Relaxed structures: Fm-3m Pt(100) on F-43m GaN(100)

5 cells of Pt(100) on 4 of GaN(100), with [031] along [01-1]; the film is strained by +2.2% and +2.2% in the plane and −3.7% along its normal. The learned potential PET-MAD placed the film on the substrate, for up to three pairs of terminations. DFT then relaxed up to 6 Å on each side of the interface, with the rest of the substrate held and the rest of the film rigid, and the same atoms of each slab alone.

The interface (Ga36N36Pt30), relaxed in r2SCAN+rVV10:
102
Lattice="0 6.359 0 -6.359 0 0 0 0 44.8" pbc="T T F"
N -0.064 1.591 6.965
N -3.243 4.771 6.965
Ga -6.354 0.264 8.176
Ga -6.354 2.916 8.181
Ga -3.174 3.443 8.176
Ga -3.174 6.096 8.181
N -4.769 0.005 9.283
N -4.768 3.177 9.284
N -1.59 3.185 9.283
N -1.588 6.356 9.284
Ga -4.752 1.591 10.421
Ga -1.607 1.59 10.416
Ga -4.786 4.77 10.416
Ga -1.572 4.77 10.421
N -3.179 1.59 11.537
N -0.001 1.59 11.523
N -6.358 4.77 11.537
N -3.18 4.77 11.523
Ga -3.179 0 12.658
Ga 0 0 12.658
Ga -3.179 3.179 12.658
Ga 0 3.179 12.658
N -4.769 0 13.782
N -1.59 0 13.782
N -4.769 3.179 13.782
N -1.59 3.179 13.782
Ga -4.769 1.59 14.906
Ga -1.59 1.59 14.906
Ga -4.769 4.769 14.906
Ga -1.59 4.769 14.906
N -3.179 1.59 16.03
N 0 1.59 16.03
N -3.179 4.769 16.03
N 0 4.769 16.03
Ga -3.179 0 17.154
Ga 0 0 17.154
Ga -3.179 3.179 17.154
Ga 0 3.179 17.154
N -4.769 0 18.278
N -1.59 0 18.278
N -4.769 3.179 18.278
N -1.59 3.179 18.278
Ga -4.769 1.59 19.402
Ga -1.59 1.59 19.402
Ga -4.769 4.769 19.402
Ga -1.59 4.769 19.402
N -3.179 1.59 20.526
N 0 1.59 20.526
N -3.179 4.769 20.526
N 0 4.769 20.526
Ga -0.002 0.003 21.645
Ga -6.353 3.182 21.648
Ga -3.187 3.18 21.649
Ga -3.18 6.355 21.647
N -4.772 0.002 22.759
N -4.771 3.184 22.779
N -1.59 3.185 22.751
N -1.59 6.355 22.768
Ga -4.771 1.577 23.893
Ga -1.592 1.602 23.869
Ga -4.785 4.79 23.898
Ga -1.577 4.759 23.888
N -0.016 1.462 24.982
N -3.173 1.713 25.001
N -6.356 4.641 25.034
N -3.181 4.908 24.992
Ga -3.178 3.353 26.086
Ga -3.082 0.161 26.192
Ga -6.336 2.972 26.157
Ga -0.107 6.211 26.204
N -4.78 0.09 27.07
N -1.588 3.284 27.147
Pt -1.599 0.141 28.19
Pt -5.429 1.557 28.296
Pt -2.935 2.552 28.441
Pt -0.289 4.105 28.438
Pt -4.129 5.109 28.413
Pt -3.492 0.731 30.322
Pt -0.963 2.031 30.314
Pt -4.791 3.308 30.327
Pt -2.239 4.608 30.339
Pt -6.072 5.924 30.314
Pt -1.594 0.139 32.244
Pt -5.407 1.41 32.233
Pt -2.878 2.684 32.217
Pt -0.327 3.946 32.22
Pt -4.159 5.228 32.23
Pt -3.507 0.773 34.101
Pt -0.964 2.045 34.101
Pt -4.779 3.316 34.101
Pt -2.236 4.588 34.101
Pt -6.051 5.86 34.101
Pt -1.598 0.137 35.991
Pt -5.413 1.408 35.991
Pt -2.87 2.68 35.991
Pt -0.326 3.952 35.991
Pt -4.142 5.224 35.991
Pt -3.507 0.774 37.833
Pt -0.963 2.046 37.833
Pt -4.778 3.318 37.833
Pt -2.235 4.589 37.833
Pt -6.05 5.861 37.833

The strained slab of Fm-3m Pt(100) alone (Pt30), relaxed in r2SCAN+rVV10:
30
Lattice="0 6.359 0 -6.359 0 0 0 0 22.4" pbc="T T F"
Pt -1.603 0.149 6.549
Pt -5.418 1.421 6.549
Pt -2.875 2.693 6.549
Pt -0.331 3.964 6.549
Pt -4.147 5.236 6.549
Pt -3.511 0.785 8.388
Pt -0.967 2.057 8.388
Pt -4.783 3.328 8.388
Pt -2.239 4.6 8.388
Pt -6.055 5.872 8.388
Pt -1.604 0.149 10.263
Pt -5.419 1.42 10.263
Pt -2.876 2.692 10.263
Pt -0.332 3.964 10.263
Pt -4.147 5.236 10.263
Pt -3.511 0.784 12.144
Pt -0.968 2.056 12.144
Pt -4.783 3.328 12.144
Pt -2.24 4.6 12.144
Pt -6.055 5.872 12.144
Pt -1.602 0.148 14.034
Pt -5.418 1.42 14.034
Pt -2.874 2.692 14.034
Pt -0.33 3.964 14.034
Pt -4.146 5.236 14.034
Pt -3.511 0.786 15.876
Pt -0.967 2.058 15.876
Pt -4.782 3.329 15.876
Pt -2.239 4.601 15.876
Pt -6.054 5.873 15.876

The interface (Ga36N36Pt30), relaxed in r2SCAN+rVV10:
102
Lattice="0 6.359 0 -6.359 0 0 0 0 44.8" pbc="T T F"
Ga -4.768 1.589 7.131
Ga -1.588 4.769 7.131
N -3.102 1.591 7.699
N -0.079 1.592 7.693
N -6.281 4.771 7.699
N -3.258 4.771 7.693
Ga -3.178 0.001 8.825
Ga -0.001 0.003 8.825
Ga -6.358 3.18 8.825
Ga -3.18 3.183 8.825
N -1.59 0.005 9.954
N -4.769 3.185 9.954
N -1.59 3.177 9.954
N -4.769 6.357 9.954
Ga -4.769 1.591 11.075
Ga -1.589 1.591 11.076
Ga -4.769 4.77 11.076
Ga -1.589 4.771 11.075
N -3.179 1.59 12.194
N 0 1.59 12.194
N -3.179 4.769 12.194
N 0 4.769 12.194
Ga -3.179 0 13.318
Ga 0 0 13.318
Ga -3.179 3.179 13.318
Ga 0 3.179 13.318
N -4.769 0 14.443
N -1.59 0 14.443
N -4.769 3.179 14.443
N -1.59 3.179 14.443
Ga -4.769 1.59 15.567
Ga -1.59 1.59 15.567
Ga -4.769 4.769 15.567
Ga -1.59 4.769 15.567
N -3.179 1.59 16.691
N 0 1.59 16.691
N -3.179 4.769 16.691
N 0 4.769 16.691
Ga -3.179 0 17.815
Ga 0 0 17.815
Ga -3.179 3.179 17.815
Ga 0 3.179 17.815
N -4.769 0 18.939
N -1.59 0 18.939
N -4.769 3.179 18.939
N -1.59 3.179 18.939
Ga -4.769 1.59 20.063
Ga -1.59 1.59 20.063
Ga -4.769 4.769 20.063
Ga -1.59 4.769 20.063
N -3.182 1.597 21.167
N -0.003 1.59 21.193
N -6.355 4.766 21.197
N -3.182 4.769 21.171
Ga -3.182 0.007 22.272
Ga 0 0.002 22.32
Ga -6.352 3.175 22.327
Ga -3.193 3.181 22.288
N -4.741 0.048 23.411
N -4.75 3.197 23.449
N -1.618 3.155 23.412
N -1.622 6.328 23.407
Ga -1.577 1.557 24.522
Ga -1.706 4.727 24.533
Ga -4.782 4.835 24.525
Ga -4.65 1.601 24.603
N -6.305 1.645 25.537
N -0.074 4.861 25.524
N -3.292 4.748 25.723
N -3.071 1.46 25.751
Ga -6.297 3.276 26.547
Pt -0.274 0.082 26.902
Ga -2.794 6.197 26.856
Pt -2.423 2.19 27.651
Pt -4.11 4.146 27.733
Pt -1.087 4.5 28.481
Pt -6.1 2.015 28.601
Pt -4.118 1.318 30.1
Pt -5.314 4.006 30.123
Pt -2.956 5.288 30.111
Pt -0.37 0.048 30.167
Pt -1.767 2.576 30.209
Pt -6.092 1.989 32.037
Pt -0.978 4.524 32.046
Pt -2.287 0.703 32.092
Pt -3.553 3.276 32.059
Pt -4.806 5.819 32.078
Pt -0.367 0.078 33.942
Pt -4.183 1.35 33.942
Pt -1.639 2.622 33.942
Pt -5.454 3.894 33.942
Pt -2.911 5.166 33.942
Pt -2.273 0.714 35.832
Pt -6.089 1.986 35.832
Pt -3.545 3.258 35.832
Pt -1.002 4.53 35.832
Pt -4.817 5.801 35.832
Pt -0.366 0.08 37.674
Pt -4.182 1.352 37.674
Pt -1.638 2.623 37.674
Pt -5.454 3.895 37.674
Pt -2.91 5.167 37.674
